Relaxed point defects in GaBO3 (R-3c)

Each is one defect in a periodic cell, named by the atoms that it adds and removes. Nearby atoms may have rearranged, and its site needn't be the most stable one. Unless it was free, the lattice is the bulk crystal's, which may come from another functional.

B in place of one O atom (B23Ga22O65, charge -3), loosely relaxed in r2SCAN:
110
Lattice="-2.2861 -1.3199 9.4656 -9.1444 2.6398 -4.7328 2.2861 -9.2391 -4.7328" pbc="T T T"
Ga -6.843 -4.009 -7.045
O -2.758 -7.805 -5.957
B -2.163 -6.589 -5.936
O -7.583 -5.449 -5.913
O -5.283 -3.738 -5.947
O -7.777 -2.642 -5.915
B -6.894 -6.695 -5.771
B -5.349 -6.938 -5.446
Ga -4.545 -5.308 -4.737
Ga -6.844 -1.298 -4.737
Ga -9.133 2.618 -4.712
B -4.71 -7.731 -3.953
O -8.494 1.143 -3.658
O 0.689 -9.123 -3.573
B -2.281 -3.961 -3.555
O -3.655 -3.943 -3.558
O -8.489 -1.224 -3.605
O -3.896 -1.193 -3.558
O -1.354 -7.924 -3.534
B 0.014 -7.924 -3.546
O 0.714 -6.737 -3.529
O -1.578 -5.143 -3.543
O -8.279 -3.937 -3.545
B -6.898 -3.942 -3.478
O -6.194 -2.745 -3.549
O -5.955 0.016 -3.526
O -3.859 -6.683 -3.361
O -6.219 -5.088 -3.339
Ga -2.317 -6.633 -2.364
Ga -4.582 -2.656 -2.376
Ga -6.829 -6.614 -2.343
Ga -6.887 1.39 -2.289
O -7.629 -0.321 -1.286
O -0.926 -9.24 -1.182
O -0.702 -6.467 -1.182
B -9.138 -5.299 -1.157
B -4.555 -5.276 -1.151
B -0.006 -5.279 -1.189
O -0.69 -4.084 -1.202
O -7.527 -2.637 -1.194
O -2.971 -2.529 -1.194
B -6.868 -1.42 -1.208
O -5.485 -1.368 -1.206
B -2.282 -1.338 -1.197
O -0.91 -1.335 -1.211
O -2.964 -0.153 -1.191
O -2.974 -8.061 -1.134
O -5.259 -6.444 -1.104
O -7.772 -5.324 -1.122
O -3.177 -5.269 -1.143
O -5.227 -4.075 -1.136
Ga -4.569 -7.915 -0.01
Ga 0.011 -7.922 -0.005
Ga -6.855 -3.997 0.029
Ga -2.293 -3.973 -0.002
Ga -4.619 0.023 -0.012
Ga -9.059 0.109 -0.009
O -6.23 0.175 1.002
O -6.126 -7.769 1.118
B -0.027 -2.665 1.132
O -8.451 -1.455 1.15
O 0.666 -9.369 1.196
O -1.579 -7.799 1.188
O -8.212 -6.625 1.229
B -6.831 -6.609 1.2
O -3.638 -6.604 1.183
B -2.271 -6.609 1.188
O -6.167 -5.395 1.223
O -1.595 -5.411 1.193
O -8.459 -3.843 1.191
O -3.892 -3.826 1.2
O -1.412 -2.67 1.16
B -9.128 -2.643 1.18
O -5.959 -2.629 1.179
B -4.59 -2.636 1.181
O -3.896 -1.445 1.168
O -8.31 1.197 1.461
Ga -2.32 -1.327 2.346
Ga -6.863 -1.174 2.275
Ga -2.276 -9.26 2.37
Ga -4.548 -5.276 2.376
Ga -0.009 -5.268 2.386
O -5.094 -6.704 3.506
O -0.91 -3.959 3.548
B -6.877 -3.889 3.514
O -5.491 -3.932 3.54
O -3.004 -2.783 3.543
O -7.543 -2.688 3.53
O -9.822 -1.198 3.507
O -5.268 -1.191 3.51
O -0.843 -1.241 3.536
O -0.681 -9.134 3.563
O -3.062 -7.906 3.555
O -0.67 -6.739 3.566
O -2.954 -5.149 3.565
B -2.276 -3.954 3.56
B -9.139 0.005 3.558
O -7.764 -0.026 3.624
B -4.581 -0.003 3.562
O -9.849 1.181 3.593
Ga -4.594 -2.637 4.714
Ga -2.26 -6.594 4.754
O -1.366 -5.282 5.921
O -3.884 -4.082 5.905
O -1.619 -2.521 5.905
B -6.871 -1.309 5.921
O -3.677 -1.325 5.899
B -2.292 -1.329 5.908
O -6.143 -0.138 5.898
Ga -2.277 -3.95 7.08

B in place of one O atom (B23Ga22O65, charge +2, atomic moments summing to 0.8 μB), loosely relaxed in r2SCAN:
110
Lattice="-2.2861 -1.3199 9.4656 -9.1444 2.6398 -4.7328 2.2861 -9.2391 -4.7328" pbc="T T T"
B -6.019 -6.819 -7.376
Ga -6.892 -3.916 -6.995
B -7.096 -6.667 -6.129
B -2.26 -6.566 -5.852
O -3.032 -5.421 -5.886
O -5.259 -3.873 -5.877
O -7.779 -2.624 -5.855
O -2.9 -7.79 -5.825
O -7.558 -5.418 -5.846
Ga -6.852 -1.307 -4.72
Ga -4.485 -5.141 -4.562
O 0.71 -9.118 -3.58
B -4.566 -7.903 -3.576
O -3.876 -6.702 -3.575
O -6.153 -5.129 -3.554
O -8.562 1.333 -3.607
O -1.343 -7.905 -3.53
B 0.03 -7.917 -3.537
O 0.745 -6.737 -3.519
O -1.584 -5.147 -3.532
O -8.228 -3.943 -3.502
B -6.855 -3.934 -3.528
O -3.614 -3.901 -3.467
B -2.233 -3.935 -3.503
O -6.162 -2.745 -3.533
O -3.858 -1.206 -3.546
O -8.445 -1.093 -3.521
O -5.909 -0.007 -3.55
Ga -6.844 -6.59 -2.381
Ga -2.26 -6.594 -2.345
Ga -9.143 -2.608 -2.344
Ga -4.593 -2.608 -2.322
Ga -6.595 1.203 -2.266
O -0.91 -9.234 -1.186
O -2.958 -8.042 -1.196
O -5.256 -6.472 -1.215
O -0.682 -6.47 -1.157
B -4.575 -5.276 -1.184
O -3.197 -5.282 -1.18
B -9.14 -5.241 -1.174
O -5.269 -4.085 -1.176
O -0.697 -4.076 -1.16
O -7.548 -2.505 -1.164
O -3.007 -2.518 -1.163
O -0.949 -1.361 -1.25
O -5.484 -1.29 -1.158
B -2.328 -1.334 -1.211
O -7.545 -0.116 -1.155
O -2.974 -0.122 -1.183
O -7.771 -5.31 -1.115
B -0.017 -5.27 -1.141
B -6.86 -1.318 -1.143
Ga -4.506 -7.913 -0.052
Ga -6.858 -3.958 0.005
Ga -2.305 -3.973 0.001
Ga -9.162 -0.018 0.037
Ga -0.014 -7.917 0.054
Ga -4.536 -0.012 0.061
O -6.01 -7.82 1.135
O -8.228 1.372 1.09
O 0.688 -9.353 1.229
O -1.594 -7.77 1.2
B -6.704 -6.662 1.18
O -3.648 -6.581 1.193
B -2.274 -6.571 1.202
O -6.17 -5.426 1.178
O -1.578 -5.381 1.198
O -8.445 -3.876 1.227
O -3.892 -3.839 1.188
B -9.125 -2.669 1.211
O -5.964 -2.652 1.192
B -4.592 -2.659 1.188
O -1.408 -2.618 1.192
B -0.056 -2.606 1.199
O -8.448 -1.47 1.203
O -3.905 -1.46 1.196
O -6.164 0.148 1.195
O -8.118 -6.86 1.369
Ga -2.308 -9.22 2.337
Ga -4.551 -5.276 2.376
Ga -2.373 -1.356 2.379
Ga -6.854 -1.32 2.373
O -0.723 -9.06 3.524
O -7.767 0.01 3.521
B -4.569 -0.004 3.546
O -9.834 1.207 3.549
O -3.183 -7.88 3.57
O -0.674 -6.696 3.571
O -2.974 -5.168 3.566
B -6.857 -3.976 3.563
O -5.485 -3.986 3.565
B -2.295 -3.971 3.565
O -0.916 -3.957 3.569
O -7.551 -2.789 3.563
O -3.008 -2.795 3.553
O -9.845 -1.173 3.597
O -5.265 -1.193 3.553
O -0.849 -1.24 3.648
B -9.139 0.009 3.556
Ga -4.563 -2.64 4.74
Ga -2.262 -6.589 4.755
O -1.357 -5.304 5.946
O -3.838 -4.074 5.926
O -1.585 -2.51 5.949
B -6.808 -1.332 5.895
O -3.653 -1.306 5.909
B -2.277 -1.315 5.919
O -6.145 -0.131 5.909
Ga -2.255 -3.982 7.09
Ga -2.407 -1.322 9.193

B in place of one O atom (B23Ga22O65, charge +4, atomic moments summing to 0.8 μB), loosely relaxed in r2SCAN:
110
Lattice="-2.2861 -1.3199 9.4656 -9.1444 2.6398 -4.7328 2.2861 -9.2391 -4.7328" pbc="T T T"
Ga -6.797 -3.92 -7.039
B -7.545 -6.433 -6.593
O -3.062 -7.769 -5.973
B -2.355 -6.58 -5.922
O -3.084 -5.409 -5.909
O -7.492 -5.315 -5.886
O -7.753 -2.601 -5.939
O -5.231 -3.845 -5.846
Ga -6.838 -1.338 -4.773
Ga -4.461 -5.106 -4.553
O -5.754 -7.661 -4.192
B -4.431 -7.844 -3.747
O -5.859 -0.05 -3.7
O -8.393 1.207 -3.654
O -3.779 -6.665 -3.553
O -8.436 -1.166 -3.564
B -9.125 0.022 -3.581
O -1.323 -7.958 -3.512
O 0.724 -6.719 -3.519
O -6.125 -5.121 -3.533
O -1.554 -5.142 -3.513
O -8.201 -3.958 -3.534
B -6.822 -3.926 -3.538
B -2.209 -3.931 -3.478
O -6.148 -2.737 -3.523
O -3.812 -1.196 -3.505
B 0.018 -7.861 -3.405
O -3.586 -3.884 -3.445
O 0.815 -9.079 -3.098
Ga -6.672 1.25 -2.694
Ga -2.248 -6.585 -2.315
Ga -6.882 -6.46 -2.327
Ga -4.57 -2.584 -2.313
O -9.509 1.557 -1.411
O -7.47 -8.003 -1.26
O -5.25 -6.453 -1.258
O -7.556 0.091 -1.333
O -2.904 -8.056 -1.184
O -0.656 -6.488 -1.152
B -4.569 -5.251 -1.192
O -3.195 -5.267 -1.167
B 0.015 -5.288 -1.159
O -5.263 -4.052 -1.167
B -6.9 -1.215 -1.197
O -5.538 -1.222 -1.215
O -0.841 -9.301 -1.137
O -7.783 -5.236 -1.134
O -0.692 -4.103 -1.14
O -2.971 -2.477 -1.141
O -7.627 -2.364 -1.137
B -2.292 -1.285 -1.111
O -0.914 -1.281 -1.082
O -2.955 -0.079 -1.089
B -8.542 0.892 -0.59
Ga -8.999 -7.902 -0.099
Ga -4.503 -7.891 -0.068
Ga -2.306 -3.972 0.012
Ga -6.846 -3.922 -0.008
Ga -4.571 0.038 -0.023
Ga -0.016 -7.905 0.084
Ga -9.634 -0.683 0.291
O -6.121 -7.774 1.113
O -3.929 -1.446 1.147
O -6.161 0.162 1.123
O 0.742 -9.377 1.18
O -1.594 -7.782 1.23
B -6.836 -6.596 1.197
O -3.677 -6.601 1.173
B -2.3 -6.593 1.193
O -6.18 -5.401 1.17
O -1.604 -5.408 1.169
O -8.426 -3.922 1.213
O -3.878 -3.821 1.216
B -4.604 -2.659 1.156
O -5.967 -2.636 1.167
O -1.367 -2.609 1.19
O -8.215 -6.687 1.309
B -9.079 -2.748 1.297
O -8.377 -1.561 1.327
Ga -4.625 -5.297 2.348
Ga 0.004 -5.3 2.301
Ga -2.479 -1.501 2.323
Ga -2.317 -9.205 2.403
Ga -6.77 -1.314 2.409
O -1.014 -4.057 3.403
O -7.715 0.055 3.441
O -3.07 -5.218 3.538
B -2.391 -4.057 3.459
O -9.798 -1.156 3.54
B -9.087 0.021 3.479
O -0.68 -9.108 3.618
O -3.268 -7.916 3.573
B -0.02 -7.892 3.606
O -0.711 -6.714 3.569
B -6.82 -3.959 3.581
O -5.451 -3.966 3.581
O -7.513 -2.779 3.555
O -2.964 -2.806 3.608
O -5.209 -1.206 3.565
B -4.513 -0.015 3.577
Ga -2.307 -6.624 4.725
Ga -4.554 -2.655 4.794
O -1.307 -5.202 5.86
B -6.768 -1.334 5.857
O -6.152 -0.116 5.9
O -3.805 -4.07 5.972
O -3.676 -1.271 5.968
B -2.315 -1.278 5.994
O -1.695 -2.509 6.114
Ga -2.342 -3.961 7.269

B in place of one O atom (B23Ga22O65, charge -2, atomic moments summing to 0.5 μB), loosely relaxed in r2SCAN:
110
Lattice="-2.2861 -1.3199 9.4656 -9.1444 2.6398 -4.7328 2.2861 -9.2391 -4.7328" pbc="T T T"
Ga -6.848 -4 -7.066
O -2.801 -7.813 -5.878
B -6.981 -6.596 -5.921
B -5.426 -6.595 -5.917
B -2.176 -6.603 -5.912
O -7.711 -5.387 -5.945
O -5.31 -3.728 -5.939
O -7.784 -2.623 -5.912
Ga -4.571 -5.319 -4.745
Ga -6.871 -1.302 -4.726
O -8.495 1.145 -3.712
O 0.691 -9.123 -3.58
O -3.669 -3.975 -3.563
B -2.292 -3.973 -3.56
O -8.481 -1.204 -3.56
B -4.544 -7.913 -3.529
O -1.35 -7.925 -3.518
B 0.022 -7.922 -3.543
O 0.708 -6.727 -3.542
O -1.583 -5.153 -3.539
O -8.272 -3.931 -3.542
B -6.891 -3.935 -3.495
O -6.193 -2.737 -3.538
O -3.896 -1.193 -3.544
O -5.953 0.02 -3.529
O -3.833 -6.757 -3.401
O -6.208 -5.093 -3.399
Ga -6.848 -6.59 -2.373
Ga -4.587 -2.65 -2.369
Ga -6.851 1.36 -2.352
Ga -2.27 -6.609 -2.344
O -0.944 -9.247 -1.18
O -5.257 -6.447 -1.178
O -0.719 -6.439 -1.167
B -9.137 -5.287 -1.173
O -7.767 -5.293 -1.163
B -4.567 -5.267 -1.176
O -3.188 -5.267 -1.167
B -0.01 -5.258 -1.18
O -0.695 -4.064 -1.189
O -7.535 -2.584 -1.179
O -2.975 -2.527 -1.198
B -6.863 -1.378 -1.156
O -5.482 -1.346 -1.173
B -2.277 -1.341 -1.208
O -0.907 -1.332 -1.231
O -7.578 -0.233 -1.154
O -2.956 -0.152 -1.196
O -2.978 -8.055 -1.147
O -5.241 -4.07 -1.145
Ga -4.564 -7.906 -0.02
Ga -0.027 -7.907 0.008
Ga -6.866 -3.992 0.023
Ga -2.3 -3.968 0
Ga -4.557 0.004 -0.003
Ga -9.125 0.051 -0.038
O -6.131 -7.765 1.031
O -8.223 -6.579 1.127
B -0.035 -2.651 1.122
O 0.677 -9.364 1.193
O -1.59 -7.791 1.187
B -6.84 -6.607 1.166
O -3.646 -6.597 1.171
B -2.28 -6.598 1.188
O -6.167 -5.395 1.215
O -1.599 -5.404 1.194
O -8.462 -3.829 1.191
O -3.895 -3.835 1.196
O -1.418 -2.663 1.165
B -9.14 -2.636 1.182
O -5.96 -2.643 1.189
B -4.587 -2.647 1.185
O -3.894 -1.455 1.174
O -8.461 -1.444 1.173
O -6.156 0.113 1.168
O -8.216 1.303 1.231
Ga -6.876 -1.299 2.347
Ga -2.269 -9.258 2.365
Ga -4.563 -5.288 2.377
Ga -0.004 -5.269 2.381
Ga -2.319 -1.328 2.354
O -0.674 -9.124 3.543
O -5.088 -6.712 3.522
O -0.913 -3.952 3.544
B -6.882 -3.902 3.533
O -5.499 -3.94 3.549
O -3.006 -2.786 3.543
O -9.819 -1.197 3.51
O -5.279 -1.201 3.542
B -9.141 0.004 3.523
O -7.765 0.004 3.537
O -9.84 1.185 3.501
O -3.075 -7.926 3.552
O -0.673 -6.729 3.56
O -2.956 -5.152 3.558
B -2.287 -3.957 3.552
O -7.548 -2.695 3.561
O -0.846 -1.21 3.564
B -4.593 -0.012 3.563
Ga -2.264 -6.599 4.739
Ga -4.589 -2.647 4.724
Ga -11.414 1.311 4.727
O -1.377 -5.276 5.912
O -3.896 -4.093 5.904
O -1.598 -2.514 5.894
B -6.864 -1.31 5.928
O -3.664 -1.327 5.898
B -2.282 -1.321 5.899
O -6.154 -0.132 5.911
Ga -2.279 -3.954 7.08
